Relaxed structures: P6/mmm SrPd5(0001) on P63/mmc SrIn2P2(0001)

4 cells of SrPd5(0001) on 7 of SrIn2P2(0001), with [2-1-10] along [5-4-10]; the film is strained by +0.9% and +0.9% in the plane and −0.5% along its normal. The learned potential PET-MAD placed the film on the substrate, for up to three pairs of terminations. DFT then relaxed up to 6 Å on each side of the interface, with the rest of the substrate held and the rest of the film rigid, and the same atoms of each slab alone.

The interface (42 In, 42 P, 60 Pd and 33 Sr atoms), relaxed in r2SCAN+rVV10:
177
Lattice="-2.0538 10.6718 0 -8.2152 -7.1145 0 0 0 50.4" pbc="T T F"
In -8.216 -2.37 6.819
In -4.108 -2.37 6.819
In -6.162 1.188 6.819
In -2.054 1.188 6.819
In -8.216 4.745 6.819
In -4.108 4.745 6.819
In -2.054 8.302 6.819
P -8.215 -4.74 8.031
P -6.161 -1.183 8.031
P -2.054 -1.183 8.031
P -8.215 2.375 8.031
P -4.108 2.375 8.031
P -6.161 5.932 8.031
P -2.054 5.932 8.031
Sr -6.161 -3.556 9.958
Sr -8.215 0.002 9.958
Sr -4.107 0.002 9.958
Sr 0 0.002 9.958
Sr -6.161 3.559 9.958
Sr -2.054 3.559 9.958
Sr -4.107 7.116 9.958
P -8.215 -2.372 11.941
P -4.108 -2.372 11.941
P -6.161 1.186 11.941
P -2.054 1.186 11.941
P -8.215 4.743 11.941
P -4.108 4.743 11.941
P -2.054 8.3 11.941
In -8.215 -4.743 13.076
In -6.161 -1.186 13.076
In -2.054 -1.186 13.076
In -8.215 2.372 13.076
In -4.108 2.372 13.076
In -6.161 5.929 13.076
In -2.054 5.929 13.076
In -8.215 -4.743 15.855
In -6.161 -1.186 15.855
In -2.054 -1.186 15.855
In -8.215 2.372 15.855
In -4.108 2.372 15.855
In -6.161 5.929 15.855
In -2.054 5.929 15.855
P -8.215 -2.372 16.989
P -4.108 -2.372 16.989
P -6.161 1.186 16.989
P -2.054 1.186 16.989
P -8.215 4.743 16.989
P -4.108 4.743 16.989
P -2.054 8.3 16.989
Sr -6.161 -3.557 18.935
Sr -8.215 0 18.935
Sr -4.108 0 18.935
Sr 0 0 18.935
Sr -6.161 3.557 18.935
Sr -2.054 3.557 18.935
Sr -4.108 7.115 18.935
P -8.215 -4.743 20.881
P -6.161 -1.186 20.881
P -2.054 -1.186 20.881
P -8.215 2.372 20.881
P -4.108 2.372 20.881
P -6.161 5.929 20.881
P -2.054 5.929 20.881
In -8.215 -2.372 22.016
In -4.108 -2.372 22.016
In -6.161 1.186 22.016
In -2.054 1.186 22.016
In -8.215 4.743 22.016
In -4.108 4.743 22.016
In -2.054 8.3 22.016
In -8.215 -2.372 24.795
In -4.108 -2.372 24.795
In -6.161 1.186 24.795
In -2.054 1.186 24.795
In -8.215 4.743 24.795
In -4.108 4.743 24.795
In -2.054 8.3 24.795
P -8.215 -4.743 25.929
P -6.161 -1.186 25.929
P -2.054 -1.186 25.929
P -8.215 2.372 25.929
P -4.108 2.372 25.929
P -6.161 5.929 25.929
P -2.054 5.929 25.929
Sr -6.128 -3.538 27.8
Sr -2.085 3.575 27.8
Sr -2.048 10.632 27.802
Sr -4.169 -0.023 27.899
Sr -8.201 0.065 27.901
Sr -6.108 3.516 27.901
Sr -4.104 7.113 27.948
P -8.181 -2.34 29.54
P -2.093 1.199 29.531
P -8.201 4.7 29.544
P -4.226 -2.258 29.912
P -4.14 4.574 29.925
P -1.886 8.35 29.919
In -8.21 -4.741 30.551
In -2.018 -1.17 30.615
In -6.183 5.95 30.619
In -2.058 5.894 30.623
P -6.155 1.176 30.725
In -7.155 -1.814 31.882
In -3.076 1.834 31.868
In -8.275 3.552 31.891
Pd -4.551 -2.62 32.328
Pd -2.066 8.799 32.343
Pd -5.109 0.007 32.418
Pd -7.732 0.859 32.386
Pd -5.676 2.706 32.391
Pd -3.684 4.505 32.354
Pd -0.458 0.845 32.747
Pd -1.116 3.521 32.736
Pd -6.684 -4.351 32.779
Pd -2.618 -0.722 33.063
Pd -6.298 5.222 33.071
Pd -1.371 6.17 33.075
Pd -4.476 -1.249 34.831
Pd -9.13 0.919 34.836
Pd -6.18 1.2 34.803
Pd -4.93 3.866 34.835
Pd -8.257 -4.752 34.942
Pd -5.158 -3.838 34.888
Pd -2.316 4.569 34.889
Sr -4.114 7.121 34.913
Pd -2.8 9.968 34.885
Sr -7.384 -1.753 35.274
Sr -3.035 1.598 35.262
Sr -8.105 3.708 35.273
Pd -2.571 -0.928 36.99
Pd -6.144 5.362 36.996
Pd -1.595 6.239 36.992
Pd -6.679 -4.421 37.094
Pd -4.624 -2.643 37.139
Pd -5.148 0.012 37.085
Pd -7.702 0.88 37.09
Pd -0.511 0.87 37.107
Pd -5.673 2.657 37.091
Pd -1.064 3.558 37.11
Pd -3.633 4.437 37.13
Pd -2.051 8.875 37.134
Sr -7.203 -1.781 39.177
Sr -3.096 1.777 39.177
Sr -8.23 3.555 39.177
Sr -4.123 7.113 39.177
Pd -8.229 -4.745 39.263
Pd -5.149 -4.152 39.262
Pd -4.121 -1.188 39.263
Pd -1.042 -0.594 39.262
Pd -9.256 0.591 39.263
Pd -6.176 1.184 39.262
Pd -5.148 4.148 39.263
Pd -2.068 4.741 39.262
Pd -6.688 -4.449 41.421
Pd -4.634 -2.669 41.421
Pd -2.58 -0.892 41.421
Pd -5.148 -0.001 41.42
Pd -7.715 0.887 41.421
Pd -0.526 0.888 41.421
Pd -5.66 2.667 41.421
Pd -1.04 3.556 41.42
Pd -3.607 4.444 41.421
Pd -6.175 5.335 41.42
Pd -1.553 6.224 41.421
Pd -2.067 8.892 41.42
Sr -7.203 -1.777 43.297
Sr -3.095 1.781 43.297
Sr -8.23 3.559 43.297
Sr -4.122 7.117 43.297
Pd -8.229 -4.74 43.615
Pd -5.149 -4.148 43.615
Pd -4.121 -1.183 43.615
Pd -1.041 -0.591 43.615
Pd -9.256 0.596 43.615
Pd -6.176 1.188 43.615
Pd -5.148 4.153 43.615
Pd -2.068 4.745 43.615

The strained slab of P6/mmm SrPd5(0001) alone (60 Pd and 12 Sr atoms), relaxed in r2SCAN+rVV10:
72
Lattice="-2.0538 10.6718 0 -8.2152 -7.1145 0 0 0 24" pbc="T T F"
Pd -6.683 -4.445 6.605
Pd -4.633 -2.664 6.607
Pd -2.576 -0.888 6.605
Pd -5.142 0.005 6.605
Pd -7.711 0.892 6.604
Pd -0.526 0.894 6.609
Pd -5.66 2.672 6.608
Pd -1.034 3.562 6.603
Pd -3.603 4.448 6.604
Pd -6.169 5.341 6.605
Pd -1.552 6.229 6.61
Pd -2.061 8.898 6.604
Sr -7.198 -1.776 8.593
Sr -3.091 1.78 8.593
Sr -8.224 3.562 8.593
Sr -4.116 7.117 8.593
Pd -8.224 -4.735 8.768
Pd -5.144 -4.15 8.768
Pd -4.115 -1.181 8.768
Pd -1.037 -0.594 8.768
Pd -9.249 0.601 8.768
Pd -6.173 1.185 8.768
Pd -5.142 4.156 8.768
Pd -2.064 4.74 8.768
Pd -6.684 -4.444 10.907
Pd -4.63 -2.666 10.906
Pd -2.577 -0.886 10.907
Pd -5.144 0.002 10.907
Pd -7.712 0.892 10.908
Pd -0.523 0.892 10.905
Pd -5.657 2.67 10.905
Pd -1.037 3.559 10.908
Pd -3.604 4.45 10.907
Pd -6.171 5.338 10.907
Pd -1.55 6.228 10.904
Pd -2.064 8.896 10.908
Sr -7.198 -1.777 12.986
Sr -3.091 1.78 12.986
Sr -8.225 3.559 12.986
Sr -4.118 7.116 12.986
Pd -8.224 -4.742 13.072
Pd -5.144 -4.148 13.071
Pd -4.117 -1.184 13.072
Pd -1.037 -0.591 13.071
Pd -9.251 0.594 13.072
Pd -6.171 1.188 13.071
Pd -5.143 4.152 13.072
Pd -2.063 4.745 13.071
Pd -6.683 -4.445 15.23
Pd -4.629 -2.665 15.23
Pd -2.575 -0.888 15.23
Pd -5.143 0.003 15.23
Pd -7.71 0.891 15.23
Pd -0.521 0.892 15.23
Pd -5.656 2.67 15.23
Pd -1.035 3.56 15.23
Pd -3.602 4.448 15.23
Pd -6.17 5.339 15.23
Pd -1.548 6.228 15.23
Pd -2.062 8.896 15.23
Sr -7.198 -1.773 17.106
Sr -3.091 1.784 17.106
Sr -8.225 3.563 17.106
Sr -4.117 7.12 17.106
Pd -8.224 -4.736 17.425
Pd -5.144 -4.144 17.424
Pd -4.116 -1.179 17.425
Pd -1.036 -0.587 17.424
Pd -9.251 0.6 17.425
Pd -6.171 1.192 17.424
Pd -5.143 4.157 17.425
Pd -2.063 4.749 17.424

The interface (42 In, 42 P, 60 Pd and 33 Sr atoms), relaxed in r2SCAN+rVV10:
177
Lattice="-2.0538 10.6718 0 -8.2152 -7.1145 0 0 0 50.4" pbc="T T F"
In -8.216 -2.37 6.666
In -4.108 -2.37 6.666
In -6.162 1.188 6.666
In -2.054 1.188 6.666
In -8.216 4.745 6.666
In -4.108 4.745 6.666
In -2.054 8.302 6.666
P -8.215 -4.74 7.878
P -6.161 -1.183 7.878
P -2.054 -1.183 7.878
P -8.215 2.375 7.878
P -4.108 2.375 7.878
P -6.161 5.932 7.878
P -2.054 5.932 7.878
Sr -6.161 -3.556 9.805
Sr -8.215 0.002 9.805
Sr -4.107 0.002 9.805
Sr 0 0.002 9.805
Sr -6.161 3.559 9.805
Sr -2.054 3.559 9.805
Sr -4.107 7.116 9.805
P -8.215 -2.372 11.788
P -4.108 -2.372 11.788
P -6.161 1.186 11.788
P -2.054 1.186 11.788
P -8.215 4.743 11.788
P -4.108 4.743 11.788
P -2.054 8.3 11.788
In -8.215 -4.743 12.922
In -6.161 -1.186 12.922
In -2.054 -1.186 12.922
In -8.215 2.372 12.922
In -4.108 2.372 12.922
In -6.161 5.929 12.922
In -2.054 5.929 12.922
In -8.215 -4.743 15.701
In -6.161 -1.186 15.701
In -2.054 -1.186 15.701
In -8.215 2.372 15.701
In -4.108 2.372 15.701
In -6.161 5.929 15.701
In -2.054 5.929 15.701
P -8.215 -2.372 16.836
P -4.108 -2.372 16.836
P -6.161 1.186 16.836
P -2.054 1.186 16.836
P -8.215 4.743 16.836
P -4.108 4.743 16.836
P -2.054 8.3 16.836
Sr -6.161 -3.557 18.782
Sr -8.215 0 18.782
Sr -4.108 0 18.782
Sr 0 0 18.782
Sr -6.161 3.557 18.782
Sr -2.054 3.557 18.782
Sr -4.108 7.115 18.782
P -8.215 -4.743 20.728
P -6.161 -1.186 20.728
P -2.054 -1.186 20.728
P -8.215 2.372 20.728
P -4.108 2.372 20.728
P -6.161 5.929 20.728
P -2.054 5.929 20.728
In -8.215 -2.372 21.863
In -4.108 -2.372 21.863
In -6.161 1.186 21.863
In -2.054 1.186 21.863
In -8.215 4.743 21.863
In -4.108 4.743 21.863
In -2.054 8.3 21.863
In -8.215 -2.372 24.641
In -4.108 -2.372 24.641
In -6.161 1.186 24.641
In -2.054 1.186 24.641
In -8.215 4.743 24.641
In -4.108 4.743 24.641
In -2.054 8.3 24.641
P -8.215 -4.743 25.776
P -6.161 -1.186 25.776
P -2.054 -1.186 25.776
P -8.215 2.372 25.776
P -4.108 2.372 25.776
P -6.161 5.929 25.776
P -2.054 5.929 25.776
Sr -4.107 7.113 27.557
Sr -8.215 -7.057 27.745
Sr -6.217 -3.587 27.744
Sr -8.205 -0.011 27.735
Sr -4.106 0.011 27.737
Sr -2 3.524 27.743
Sr -6.174 3.552 27.737
P -4.134 -2.508 29.352
P -3.979 4.785 29.353
P -2.154 8.386 29.356
P -6.162 1.182 29.707
P -8.163 -2.221 30.036
P -2.215 1.149 30.049
P -8.11 4.617 30.053
In -8.219 -4.745 30.546
In -2.236 -1.504 30.77
In -5.8 5.924 30.77
In -2.227 6.234 30.768
In -5.726 -1.151 30.878
In -8.397 1.973 30.878
In -4.358 2.725 30.875
Pd -7.648 -2.006 32.461
Pd -2.663 1.493 32.47
Pd -8.177 4.067 32.465
Pd -4.102 7.115 32.699
Pd -3.924 -1.178 32.846
Pd -9.337 0.433 32.847
Pd -5.226 4.305 32.847
Pd -8.202 -4.738 33.056
Sr -6.16 1.189 33.345
Sr -5.207 -3.929 33.568
Sr -0.796 -0.622 33.56
Sr -2.192 4.559 33.566
Pd -5.648 -1.389 35.019
Pd -8.204 -0.616 35.048
Pd -3.564 0.322 35.036
Pd -8.655 2.044 35.004
Pd -4.17 2.923 35.02
Pd -6.698 3.865 35.046
Pd -7.708 -3.21 35.149
Pd -3.023 -2.341 35.104
Pd -4.655 5.665 35.093
Pd -2.559 7.361 35.11
Pd -7.137 -5.932 35.166
Pd -1.558 2.038 35.16
Pd -8.207 -4.721 37.292
Pd -7.15 -1.747 37.266
Pd -4.125 -1.168 37.252
Pd -9.212 0.633 37.254
Pd -3.118 1.794 37.266
Pd -8.2 3.501 37.266
Pd -5.115 4.148 37.253
Pd -4.112 7.109 37.288
Sr -6.152 1.192 37.38
Sr -5.127 -4.16 37.462
Sr -1.034 -0.584 37.46
Sr -2.036 4.765 37.462
Pd -7.182 -5.921 39.447
Pd -7.693 -3.251 39.449
Pd -3.075 -2.364 39.447
Pd -5.639 -1.476 39.449
Pd -8.209 -0.585 39.447
Pd -3.586 0.306 39.449
Pd -8.72 2.085 39.449
Pd -1.532 2.081 39.449
Pd -4.101 2.972 39.447
Pd -6.666 3.86 39.449
Pd -4.612 5.642 39.449
Pd -2.559 7.417 39.449
Pd -8.204 -4.729 41.594
Pd -7.178 -1.765 41.596
Pd -4.096 -1.172 41.594
Pd -9.231 0.607 41.594
Pd -3.07 1.792 41.596
Pd -8.204 3.571 41.596
Pd -5.123 4.164 41.594
Pd -4.097 7.128 41.596
Sr -5.124 -4.136 41.699
Sr -1.016 -0.579 41.699
Sr -6.151 1.2 41.699
Sr -2.043 4.757 41.699
Pd -7.186 -5.917 43.772
Pd -7.693 -3.247 43.774
Pd -3.079 -2.359 43.772
Pd -5.642 -1.467 43.774
Pd -8.213 -0.581 43.772
Pd -3.585 0.31 43.774
Pd -8.72 2.089 43.774
Pd -1.534 2.09 43.774
Pd -4.106 2.977 43.772
Pd -6.669 3.869 43.774
Pd -4.612 5.646 43.774
Pd -2.561 7.426 43.774

The strained slab of P6/mmm SrPd5(0001) alone (60 Pd and 12 Sr atoms), relaxed in r2SCAN+rVV10:
72
Lattice="-2.0538 10.6718 0 -8.2152 -7.1145 0 0 0 24" pbc="T T F"
Pd -8.213 -4.737 6.562
Pd -7.183 -1.781 6.561
Pd -4.096 -1.199 6.562
Pd -9.233 0.597 6.561
Pd -3.073 1.792 6.561
Pd -8.204 3.553 6.561
Pd -5.128 4.139 6.562
Pd -4.106 7.13 6.561
Sr -5.129 -4.154 6.906
Sr -1.019 -0.587 6.905
Sr -6.152 1.181 6.906
Sr -2.05 4.75 6.906
Pd -7.181 -5.929 8.771
Pd -7.695 -3.261 8.773
Pd -3.074 -2.371 8.779
Pd -5.641 -1.483 8.772
Pd -8.209 -0.593 8.773
Pd -3.587 0.296 8.767
Pd -8.722 2.075 8.773
Pd -1.534 2.076 8.774
Pd -4.101 2.965 8.777
Pd -6.668 3.853 8.774
Pd -4.615 5.633 8.767
Pd -2.561 7.412 8.772
Pd -8.207 -4.742 10.933
Pd -7.182 -1.781 10.933
Pd -4.102 -1.179 10.933
Pd -9.235 0.595 10.933
Pd -3.075 1.773 10.933
Pd -8.21 3.556 10.933
Pd -5.127 4.156 10.933
Pd -4.1 7.108 10.933
Sr -5.128 -4.149 11.018
Sr -1.02 -0.595 11.017
Sr -6.156 1.187 11.018
Sr -2.046 4.741 11.017
Pd -7.184 -5.931 13.095
Pd -7.694 -3.262 13.096
Pd -3.076 -2.374 13.095
Pd -5.641 -1.487 13.096
Pd -8.21 -0.596 13.095
Pd -3.587 0.295 13.096
Pd -8.721 2.074 13.096
Pd -1.533 2.071 13.096
Pd -4.103 2.962 13.095
Pd -6.668 3.849 13.096
Pd -4.614 5.631 13.096
Pd -2.56 7.407 13.096
Pd -8.205 -4.74 15.242
Pd -7.179 -1.776 15.243
Pd -4.098 -1.182 15.242
Pd -9.232 0.596 15.242
Pd -3.071 1.782 15.243
Pd -8.206 3.56 15.243
Pd -5.125 4.154 15.242
Pd -4.098 7.118 15.243
Sr -5.125 -4.147 15.347
Sr -1.018 -0.589 15.347
Sr -6.152 1.189 15.347
Sr -2.045 4.746 15.347
Pd -7.188 -5.927 17.42
Pd -7.694 -3.257 17.421
Pd -3.08 -2.37 17.42
Pd -5.643 -1.478 17.422
Pd -8.214 -0.591 17.42
Pd -3.587 0.3 17.421
Pd -8.721 2.079 17.421
Pd -1.536 2.08 17.422
Pd -4.107 2.966 17.42
Pd -6.67 3.858 17.422
Pd -4.614 5.636 17.421
Pd -2.562 7.415 17.422
